Relaxed structures from a DFT study of the N vacancy at the threading mixed (a+c) dislocation in GaN (P63mc)

They can include metastable forms and reference structures, such as a clean host or a free molecule. Learned potentials proposed many of the starting structures, and made any amorphous part.

The defect in the dipole's cell (Ga336N335, charge -1), relaxed in r2SCAN:
671
Lattice="19.2073 -19.3712 2.4399 18.9034 19.3712 -3.2153 0 0 10.3674" pbc="T T T"
N 16.957 11.987 -1.866
N 21.714 9.213 -1.771
N 20.171 11.982 -1.755
N 23.337 11.997 -1.789
N 15.485 14.833 -1.811
N 18.73 14.765 -1.657
Ga 13.677 10.161 -1.552
N 21.921 14.764 -1.633
Ga 28.037 7.476 -1.493
Ga 26.447 10.177 -1.367
N 20.628 17.536 -1.43
N 17.454 17.57 -1.443
Ga 16.897 10.113 -1.274
Ga 15.34 12.941 -1.318
Ga 24.925 7.425 -1.194
Ga 23.303 10.16 -1.175
Ga 24.935 12.923 -1.182
Ga 26.681 4.722 -1.125
Ga 18.557 7.347 -1.137
Ga 21.77 7.386 -1.081
Ga 20.12 10.131 -1.145
Ga 18.575 12.897 -1.126
Ga 21.774 12.908 -1.086
Ga 17.157 15.7 -0.999
Ga 20.357 4.612 -0.908
Ga 23.547 4.646 -0.935
Ga 20.358 15.673 -0.936
Ga 28.641 2.114 -0.823
Ga 25.486 1.918 -0.692
Ga 19.079 18.455 -0.712
Ga 35.331 0.973 -0.626
Ga 32.216 1.235 -0.642
Ga 19.154 1.824 -0.616
Ga 22.32 1.867 -0.626
Ga 30.318 -0.513 -0.503
N 32.533 4.763 -0.41
Ga 21.069 -0.925 -0.289
Ga 24.231 -0.885 -0.319
Ga 27.37 -0.797 -0.343
N 7.07 4.641 -0.279
Ga 34.135 3.792 -0.171
Ga 12.852 0.542 -0.12
N 10.346 4.574 -0.111
N 8.854 7.393 -0.062
Ga 26.218 -3.627 0.023
Ga 9.879 0.845 0.034
Ga 6.726 0.916 0.041
N 31.302 -4.404 0.111
Ga 3.559 0.922 0.052
N 10.519 10.2 0.098
Ga 29.492 -3.556 0.237
N 12.115 7.32 0.22
Ga 16.797 -3.793 0.321
Ga 5.431 3.698 0.264
Ga 8.645 3.666 0.333
N 29.551 4.83 0.308
N 13.709 4.408 0.401
N 27.98 7.487 0.447
N 13.722 10.171 0.421
Ga 7.2 6.469 0.455
Ga 11.922 3.576 0.558
Ga 10.422 6.412 0.641
N 15.331 7.277 0.593
N 26.403 10.195 0.578
N 15.377 12.956 0.649
Ga 31.272 -6.293 0.722
N 12.202 -4.756 0.726
Ga 31.185 4.088 0.737
N 16.92 10.114 0.691
Ga 15.399 -6.577 0.833
N 26.62 4.69 0.821
N 18.573 7.326 0.826
N 24.9 7.42 0.752
N 20.119 10.132 0.812
N 23.281 10.169 0.775
N 18.574 12.913 0.834
N 24.892 12.954 0.767
N 10.637 -7.412 0.885
N 17.141 4.502 0.934
Ga 29.61 6.625 0.912
N 21.769 7.374 0.874
Ga 12.079 9.201 0.866
N 21.75 12.929 0.867
N 33.495 -1.663 1.012
N 23.543 4.622 1.017
Ga 13.672 6.286 1.017
N 17.134 15.724 0.961
N 20.323 15.704 1.02
N 28.665 2.019 1.135
N 20.379 4.579 1.053
Ga 28.018 9.287 1.068
Ga 13.694 12.049 1.07
N 7.545 -7.373 1.238
Ga 13.846 -4.055 1.187
Ga 15.278 9.169 1.189
N 19.042 18.494 1.242
Ga 12.274 -6.572 1.334
N 9.221 -4.651 1.269
Ga 33.143 -3.537 1.257
N 35.345 1.03 1.332
N 32.229 1.332 1.298
N 19.179 1.779 1.343
N 22.346 1.832 1.331
N 25.51 1.874 1.266
Ga 26.515 6.533 1.323
Ga 24.884 9.251 1.347
N 30.3 -0.548 1.415
N 16.02 1.634 1.361
Ga 28.231 3.851 1.436
Ga 16.958 6.398 1.408
Ga 18.515 9.195 1.406
Ga 16.936 11.974 1.35
Ga 23.34 11.994 1.444
Ga 15.454 14.79 1.4
Ga 10.685 -9.217 1.501
N 6.156 -4.599 1.498
Ga 23.385 6.479 1.525
Ga 21.723 9.224 1.459
Ga 20.159 11.975 1.471
N 11.202 -1.976 1.568
N 24.253 -0.925 1.636
N 27.383 -0.854 1.607
Ga 15.627 3.504 1.602
Ga 20.201 6.449 1.553
Ga 18.702 14.745 1.565
Ga 21.901 14.748 1.596
N 8.055 -1.841 1.686
N 14.77 -1.359 1.711
N 17.912 -1.056 1.729
N 21.091 -0.965 1.668
Ga 25.165 3.736 1.685
Ga 9.159 -6.491 1.782
N 4.892 -1.827 1.761
Ga 35.144 -0.849 1.751
N 12.836 0.573 1.81
Ga 18.828 3.652 1.751
Ga 22.02 3.698 1.773
N 34.127 3.873 1.777
Ga 17.427 17.54 1.786
Ga 20.597 17.516 1.798
Ga 10.828 -3.814 1.851
N 23.037 -3.712 1.948
Ga 32.117 -0.576 1.888
N 19.878 -3.749 2.025
N 26.246 -3.675 1.985
N 3.586 0.946 2.007
N 6.751 0.945 1.996
N 9.894 0.887 1.986
Ga 23.988 0.952 2.049
Ga 27.178 1.039 1.977
Ga 30.362 1.463 2.013
N 23.057 -14.724 2.123
Ga 7.762 -3.7 2.136
Ga 17.681 0.83 2.112
Ga 20.821 0.911 2.084
Ga 33.82 2.029 2.127
N 19.885 -14.72 2.188
N 21.622 -6.487 2.191
N 24.816 -6.46 2.173
N 29.514 -3.572 2.182
N 5.458 3.723 2.222
N 21.618 -11.98 2.269
N 24.818 -11.97 2.253
N 23.263 -9.225 2.262
N 26.482 -9.201 2.321
N 28.056 -6.405 2.323
N 16.774 -3.876 2.258
Ga 4.626 -3.686 2.256
Ga 29.056 -1.671 2.345
Ga 14.657 0.58 2.257
N 8.677 3.701 2.296
N 16.767 -14.654 2.368
N 18.459 -11.967 2.425
N 20.085 -9.246 2.358
N 18.472 -6.534 2.374
Ga 19.565 -1.883 2.445
Ga 22.728 -1.838 2.388
Ga 25.894 -1.787 2.379
Ga 12.883 -1.401 2.412
Ga 9.704 -0.998 2.389
N 7.224 6.488 2.415
Ga 19.598 -18.449 2.525
Ga 16.398 -2.03 2.538
Ga 3.34 -0.92 2.49
Ga 6.515 -0.925 2.453
N 11.955 3.597 2.517
N 31.078 3.743 2.547
N 16.929 -9.251 2.615
N 10.459 6.429 2.608
Ga 21.457 -15.681 2.722
N 15.32 -11.931 2.736
N 31.34 -6.306 2.7
Ga 21.496 -4.622 2.692
Ga 24.674 -4.582 2.668
Ga 11.562 1.701 2.718
Ga 8.379 1.82 2.727
Ga 2.032 1.85 2.732
Ga 5.202 1.853 2.712
Ga 18.312 -15.672 2.827
Ga 23.236 -7.371 2.845
N 15.339 -6.548 2.772
Ga 27.932 -4.498 2.795
N 12.115 9.191 2.839
Ga 20.044 -12.92 2.937
Ga 23.209 -12.908 2.852
Ga 21.687 -10.154 2.937
Ga 24.867 -10.127 2.912
Ga 26.441 -7.329 2.901
Ga 18.391 -4.681 2.861
Ga 7.088 4.614 2.943
Ga 32.681 4.716 2.856
N 29.553 6.535 2.85
Ga 28.079 -10.116 3.037
N 13.783 -9.225 3.007
Ga 20.085 -7.411 2.951
N 13.727 -3.767 3.005
N 13.735 6.296 2.995
N 27.97 9.249 3.007
N 13.718 12.054 3.044
Ga 18.54 -10.165 3.114
Ga 29.677 -7.278 3.137
Ga 10.353 4.531 3.102
Ga 16.916 -12.889 3.166
N 12.189 -11.874 3.191
Ga 16.964 -7.438 3.234
N 33.118 -3.548 3.203
Ga 8.843 7.377 3.155
N 15.309 9.164 3.162
N 12.212 -6.514 3.273
Ga 15.318 -4.713 3.331
N 26.457 6.487 3.266
N 24.855 9.233 3.293
Ga 10.485 10.189 3.31
N 16.963 11.978 3.317
Ga 15.403 -10.145 3.44
N 10.632 -9.19 3.442
Ga 31.364 -4.436 3.353
N 28.134 3.751 3.376
N 16.984 6.377 3.374
Ga 12.077 7.295 3.43
N 18.531 9.188 3.368
N 21.716 9.213 3.412
N 20.174 11.981 3.429
N 23.339 11.996 3.394
N 15.499 14.806 3.368
N 15.546 3.522 3.534
N 20.19 6.424 3.51
N 23.348 6.447 3.476
N 18.732 14.762 3.527
Ga 13.811 -12.809 3.555
N 25.092 3.681 3.633
Ga 13.758 4.418 3.642
Ga 29.75 4.743 3.584
Ga 13.677 10.157 3.631
N 21.922 14.763 3.55
Ga 13.838 -7.436 3.67
N 9.1 -6.451 3.725
N 35.113 -0.811 3.698
N 18.78 3.622 3.709
N 21.963 3.656 3.728
Ga 28.055 7.45 3.69
N 17.457 17.564 3.744
N 10.734 -3.73 3.787
N 32.103 -0.549 3.817
Ga 15.298 7.286 3.803
Ga 26.455 10.166 3.817
N 20.629 17.536 3.754
Ga 12.263 -10.097 3.867
N 27.082 0.967 3.936
N 30.242 1.273 3.926
Ga 16.899 10.108 3.91
Ga 15.346 12.926 3.866
Ga 12.349 -4.719 3.972
N 20.761 0.862 4.037
N 23.913 0.896 4.004
Ga 18.557 7.346 4.047
Ga 24.928 7.423 3.99
Ga 20.121 10.13 4.038
Ga 23.306 10.158 4.009
Ga 24.938 12.919 4.002
Ga 10.706 -7.405 4.129
N 7.697 -3.652 4.082
N 17.629 0.792 4.061
N 33.815 2.108 4.076
Ga 17.095 4.555 4.147
Ga 26.647 4.715 4.074
Ga 21.77 7.386 4.103
Ga 18.576 12.894 4.057
Ga 21.776 12.907 4.097
N 4.576 -3.648 4.208
Ga 33.467 -1.717 4.224
N 14.62 0.554 4.19
Ga 17.157 15.693 4.183
Ga 20.358 15.673 4.247
N 22.673 -1.891 4.342
N 25.839 -1.851 4.334
N 28.971 -1.789 4.301
N 12.828 -1.322 4.348
N 9.646 -0.947 4.348
Ga 20.352 4.612 4.276
Ga 23.533 4.646 4.251
N 19.512 -1.935 4.399
N 3.294 -0.88 4.444
N 6.46 -0.88 4.409
Ga 28.596 2.073 4.389
N 19.622 -18.419 4.481
Ga 7.574 -7.378 4.48
Ga 9.252 -4.682 4.512
N 16.395 -2.106 4.489
Ga 25.471 1.91 4.491
Ga 19.078 18.455 4.47
N 21.446 -4.662 4.645
N 24.644 -4.621 4.628
Ga 35.308 0.995 4.553
Ga 32.14 1.356 4.64
Ga 15.994 1.713 4.583
Ga 19.152 1.824 4.567
Ga 22.314 1.866 4.557
N 21.481 -15.657 4.676
Ga 6.149 -4.617 4.733
Ga 30.343 -0.561 4.659
N 11.499 1.784 4.676
N 1.989 1.89 4.686
N 5.162 1.893 4.667
N 8.341 1.867 4.684
N 32.566 4.876 4.745
N 18.328 -15.638 4.778
N 23.222 -12.89 4.807
N 23.216 -7.387 4.8
N 18.316 -4.734 4.806
N 27.916 -4.559 4.765
Ga 11.15 -2.066 4.801
Ga 27.375 -0.811 4.842
N 20.044 -12.9 4.887
N 21.676 -10.15 4.888
N 24.874 -10.124 4.87
N 20.043 -7.427 4.899
N 26.443 -7.348 4.864
Ga 8.023 -1.877 4.913
Ga 14.74 -1.278 4.948
Ga 21.068 -0.925 4.894
Ga 24.231 -0.888 4.865
N 7.07 4.64 4.905
N 28.103 -10.117 5.003
Ga 4.862 -1.85 4.989
Ga 17.892 -0.994 4.951
N 16.896 -12.857 5.108
N 18.511 -10.158 5.059
N 29.711 -7.3 5.111
Ga 12.851 0.542 5.065
Ga 34.104 3.824 5.061
N 10.346 4.574 5.073
N 8.854 7.392 5.122
Ga 18.076 -17.5 5.24
N 16.9 -7.461 5.176
Ga 23.015 -3.678 5.175
Ga 26.218 -3.634 5.206
Ga 9.879 0.844 5.218
Ga 3.557 0.923 5.235
Ga 6.725 0.916 5.225
N 15.204 -4.802 5.268
N 31.306 -4.414 5.298
Ga 19.866 -3.709 5.257
N 10.519 10.199 5.282
Ga 19.931 -14.755 5.423
Ga 23.089 -14.751 5.353
N 15.353 -10.146 5.38
Ga 21.622 -6.462 5.423
Ga 24.799 -6.433 5.399
Ga 29.488 -3.562 5.42
Ga 5.43 3.698 5.448
N 12.115 7.319 5.404
N 13.75 -12.816 5.488
Ga 21.645 -11.992 5.502
Ga 24.827 -11.979 5.479
Ga 23.268 -9.217 5.491
Ga 26.468 -9.195 5.543
Ga 28.02 -6.385 5.542
Ga 16.796 -3.794 5.504
Ga 8.645 3.666 5.517
N 29.642 4.806 5.537
Ga 16.83 -14.708 5.614
Ga 20.111 -9.239 5.595
N 13.764 -7.465 5.609
Ga 18.495 -6.507 5.614
N 13.709 4.408 5.585
Ga 7.2 6.468 5.639
N 27.988 7.481 5.624
N 13.722 10.17 5.605
Ga 18.508 -11.987 5.666
Ga 11.922 3.576 5.742
N 12.199 -10.12 5.805
Ga 31.242 3.755 5.793
Ga 10.422 6.411 5.824
N 15.331 7.276 5.776
N 26.405 10.193 5.761
N 15.378 12.951 5.834
Ga 16.978 -9.262 5.858
Ga 31.271 -6.301 5.906
N 12.201 -4.761 5.91
N 24.905 7.418 5.936
N 16.921 10.113 5.876
Ga 15.382 -11.965 5.983
Ga 15.398 -6.581 6.017
N 26.63 4.687 6.014
N 18.573 7.325 6.01
Ga 12.079 9.201 6.05
N 20.12 10.131 5.996
N 23.282 10.168 5.959
N 18.574 12.911 6.017
N 24.892 12.953 5.95
N 10.639 -7.424 6.068
N 17.141 4.503 6.117
Ga 29.631 6.607 6.073
N 21.771 7.373 6.058
N 21.75 12.928 6.051
N 17.134 15.718 6.145
N 33.511 -1.728 6.172
N 20.379 4.579 6.237
N 23.546 4.621 6.204
Ga 13.672 6.285 6.201
Ga 28.021 9.28 6.248
N 20.323 15.703 6.204
Ga 13.841 -9.26 6.251
N 28.631 1.987 6.335
Ga 13.694 12.048 6.254
Ga 12.278 -11.922 6.445
N 7.549 -7.381 6.422
Ga 13.845 -4.06 6.369
Ga 33.149 -3.581 6.423
N 25.497 1.872 6.449
Ga 15.278 9.169 6.373
N 19.04 18.492 6.424
Ga 12.274 -6.576 6.518
N 9.223 -4.656 6.452
N 35.373 1.024 6.508
N 16.019 1.634 6.545
N 19.177 1.78 6.527
N 22.341 1.832 6.514
Ga 26.527 6.533 6.505
Ga 24.886 9.249 6.53
Ga 16.937 11.973 6.535
N 30.312 -0.6 6.591
N 32.334 1.132 6.578
Ga 28.271 3.849 6.585
Ga 16.959 6.398 6.591
Ga 18.516 9.195 6.59
Ga 21.724 9.224 6.642
Ga 23.341 11.993 6.627
Ga 15.452 14.786 6.584
Ga 10.692 -9.231 6.685
N 6.157 -4.602 6.681
Ga 20.203 6.449 6.737
Ga 23.389 6.478 6.708
Ga 20.159 11.974 6.655
Ga 18.702 14.742 6.748
N 11.203 -1.978 6.751
N 24.249 -0.926 6.82
N 27.376 -0.86 6.793
Ga 15.627 3.505 6.786
Ga 21.901 14.748 6.779
N 4.893 -1.828 6.945
N 8.056 -1.843 6.87
N 14.771 -1.357 6.894
N 17.912 -1.055 6.912
N 21.09 -0.965 6.852
Ga 35.135 -0.856 6.918
Ga 18.829 3.652 6.935
Ga 25.174 3.736 6.868
Ga 9.162 -6.497 6.965
Ga 10.828 -3.816 7.034
N 12.835 0.571 6.994
Ga 22.021 3.698 6.958
N 34.022 3.874 7.004
Ga 17.425 17.533 6.963
Ga 20.596 17.514 6.98
N 23.036 -3.713 7.132
Ga 32.134 -0.692 7.086
Ga 30.389 1.381 7.086
N 18.034 -17.452 7.192
N 19.878 -3.748 7.208
N 26.244 -3.679 7.169
N 3.588 0.947 7.191
N 6.752 0.944 7.18
N 9.894 0.886 7.169
Ga 23.981 0.952 7.233
Ga 27.159 1.032 7.169
N 23.056 -14.725 7.308
Ga 7.763 -3.703 7.32
Ga 17.68 0.831 7.295
Ga 20.818 0.911 7.268
Ga 33.849 2.003 7.303
N 19.883 -14.72 7.374
N 24.818 -11.971 7.437
N 23.263 -9.226 7.446
N 21.622 -6.487 7.375
N 24.815 -6.462 7.357
N 16.775 -3.874 7.441
Ga 4.627 -3.688 7.439
N 29.511 -3.578 7.37
Ga 14.656 0.58 7.441
N 5.455 3.723 7.406
N 21.617 -11.98 7.453
N 20.086 -9.244 7.542
N 26.481 -9.202 7.505
N 28.055 -6.409 7.507
Ga 29.046 -1.681 7.529
N 8.676 3.701 7.48
N 16.763 -14.651 7.56
N 18.46 -11.964 7.61
N 18.474 -6.531 7.557
Ga 19.564 -1.882 7.628
Ga 22.726 -1.839 7.571
Ga 25.889 -1.792 7.561
Ga 12.885 -1.405 7.596
Ga 9.705 -0.999 7.572
Ga 6.516 -0.926 7.637
N 7.223 6.488 7.599
Ga 19.591 -18.445 7.707
Ga 16.399 -2.028 7.721
Ga 3.341 -0.92 7.673
N 11.955 3.597 7.701
N 16.933 -9.241 7.799
N 10.458 6.43 7.791
Ga 21.455 -15.681 7.908
N 15.322 -11.907 7.924
N 31.34 -6.308 7.884
Ga 21.495 -4.622 7.876
Ga 24.673 -4.585 7.852
Ga 11.562 1.701 7.901
Ga 8.38 1.82 7.911
Ga 2.034 1.85 7.916
Ga 5.203 1.853 7.896
Ga 18.304 -15.671 8.02
Ga 23.208 -12.908 8.037
Ga 23.235 -7.372 8.029
N 15.34 -6.543 7.955
Ga 18.391 -4.679 8.045
Ga 27.929 -4.503 7.978
Ga 32.302 4.676 7.981
N 29.522 6.604 8.009
N 12.115 9.194 8.023
Ga 20.042 -12.919 8.122
Ga 21.686 -10.155 8.121
Ga 24.866 -10.127 8.096
Ga 20.085 -7.41 8.135
Ga 26.44 -7.331 8.085
Ga 7.086 4.614 8.127
Ga 28.079 -10.116 8.221
N 13.783 -9.213 8.19
N 13.726 -3.764 8.186
N 13.735 6.297 8.179
N 27.961 9.27 8.19
N 13.717 12.06 8.228
Ga 16.908 -12.88 8.347
Ga 18.539 -10.162 8.298
Ga 29.676 -7.279 8.322
Ga 10.352 4.531 8.286
Ga 8.842 7.378 8.338
N 15.308 9.167 8.346
N 12.193 -11.849 8.377
Ga 16.965 -7.432 8.418
N 33.119 -3.561 8.38
N 12.21 -6.51 8.457
Ga 15.318 -4.708 8.514
Ga 31.36 -4.436 8.535
N 28.197 3.781 8.524
N 26.457 6.493 8.451
N 24.853 9.235 8.477
Ga 10.485 10.191 8.494
Ga 15.403 -10.134 8.626
N 10.627 -9.182 8.624
N 16.984 6.378 8.558
Ga 12.077 7.296 8.614
N 18.529 9.191 8.552
N 15.548 3.522 8.719
Ga 29.789 4.826 8.726
N 20.19 6.425 8.694
N 23.349 6.447 8.659
Ga 13.801 -12.799 8.771
N 25.117 3.688 8.817
Ga 13.759 4.419 8.826
Ga 13.838 -7.429 8.853
N 9.098 -6.448 8.907
N 35.102 -0.824 8.875
N 18.783 3.623 8.893
N 21.973 3.657 8.912
Ga 12.261 -10.082 9.05
N 10.732 -3.728 8.97
N 32.066 -0.623 9.024
Ga 15.298 7.287 8.987
N 27.115 0.993 9.128
N 30.335 1.401 9.059
Ga 12.348 -4.715 9.156
N 17.631 0.793 9.245
N 20.766 0.864 9.222
N 23.925 0.902 9.189
Ga 10.703 -7.401 9.313
N 7.696 -3.651 9.265
N 33.846 2.079 9.252
Ga 17.097 4.555 9.331
N 4.576 -3.649 9.391
Ga 33.472 -1.745 9.422
N 14.62 0.555 9.374
N 22.674 -1.889 9.526
N 25.84 -1.842 9.516
N 28.97 -1.753 9.479
N 12.828 -1.322 9.532
N 9.645 -0.946 9.532
N 19.512 -1.935 9.583
N 3.293 -0.88 9.628
N 6.459 -0.88 9.592
N 19.629 -18.418 9.663
Ga 7.575 -7.38 9.662
Ga 9.251 -4.681 9.696
N 16.395 -2.106 9.672
N 21.446 -4.661 9.829
N 24.645 -4.617 9.812
Ga 15.995 1.713 9.767
N 21.469 -15.656 9.862
Ga 6.149 -4.618 9.916
N 27.918 -4.55 9.948
N 11.5 1.784 9.86
N 1.991 1.889 9.87
N 5.163 1.893 9.851
N 8.341 1.868 9.868
N 18.293 -15.634 9.971
N 23.219 -12.89 9.991
N 23.217 -7.386 9.984
N 26.444 -7.345 10.049
N 18.316 -4.736 9.99
Ga 11.149 -2.065 9.985
N 20.036 -12.9 10.072
N 21.674 -10.151 10.073
N 24.873 -10.123 10.054
N 20.042 -7.428 10.083
Ga 8.023 -1.877 10.096
Ga 14.74 -1.278 10.132
Ga 17.892 -0.993 10.135
N 18.506 -10.163 10.244
N 28.103 -10.116 10.187
Ga 4.862 -1.85 10.173
N 16.879 -12.863 10.29
N 29.711 -7.296 10.295
Ga 18.085 -17.503 10.422
N 16.898 -7.465 10.362
Ga 19.866 -3.709 10.441
Ga 23.015 -3.676 10.359
Ga 23.083 -14.751 10.536
N 15.203 -4.799 10.451
Ga 19.911 -14.756 10.605
N 15.345 -10.157 10.569
Ga 21.621 -6.462 10.607
Ga 24.799 -6.431 10.583
N 13.716 -12.825 10.713
Ga 21.64 -11.993 10.685
Ga 24.825 -11.979 10.662
Ga 23.267 -9.217 10.675
Ga 26.468 -9.194 10.727
Ga 28.021 -6.38 10.725
Ga 16.76 -14.712 10.796
Ga 18.495 -11.995 10.847
Ga 20.107 -9.242 10.778
N 13.765 -7.459 10.793
Ga 18.493 -6.509 10.798
N 12.194 -10.09 10.989
Ga 16.971 -9.27 11.04
Ga 15.361 -11.989 11.162
Ga 13.843 -9.254 11.435
Ga 12.257 -11.887 11.617
N 18.041 -17.459 12.378
